Relaxed structures: Im-3m Ta(100) on P42/nmc ZrO2(001)

5 cells of Ta(100) on 4 of ZrO2(001), with [012] along [100]; the film is strained by −2.4% and −2.4% in the plane and +3.4% along its normal. The learned potential PET-MAD placed the film on the substrate, for up to three pairs of terminations. DFT then relaxed up to 6 Å on each side of the interface, with the rest of the substrate held and the rest of the film rigid, and the same atoms of each slab alone.

The strained slab of Im-3m Ta(100) alone (Ta35), relaxed in r2SCAN+rVV10:
35
Lattice="7.1917 0 0 0 7.1917 0 0 0 23.04" pbc="T T F"
Ta 0.267 0.019 6.569
Ta 3.144 1.458 6.569
Ta 6.02 2.896 6.569
Ta 1.705 4.334 6.569
Ta 4.582 5.773 6.569
Ta 5.302 0.738 8.078
Ta 0.987 2.177 8.078
Ta 3.864 3.615 8.078
Ta 6.741 5.053 8.078
Ta 2.425 6.492 8.078
Ta 0.269 0.019 9.758
Ta 3.145 1.457 9.758
Ta 6.022 2.895 9.758
Ta 1.707 4.334 9.758
Ta 4.584 5.772 9.758
Ta 5.303 0.738 11.517
Ta 0.988 2.176 11.517
Ta 3.865 3.614 11.517
Ta 6.742 5.053 11.517
Ta 2.427 6.491 11.517
Ta 0.267 0.018 13.24
Ta 3.144 1.457 13.24
Ta 6.021 2.895 13.24
Ta 1.706 4.333 13.24
Ta 4.582 5.772 13.24
Ta 5.3 0.738 14.943
Ta 0.985 2.176 14.943
Ta 3.861 3.614 14.943
Ta 6.738 5.053 14.943
Ta 2.423 6.491 14.943
Ta 0.264 0.02 16.46
Ta 3.14 1.458 16.46
Ta 6.017 2.896 16.46
Ta 1.702 4.335 16.46
Ta 4.579 5.773 16.46
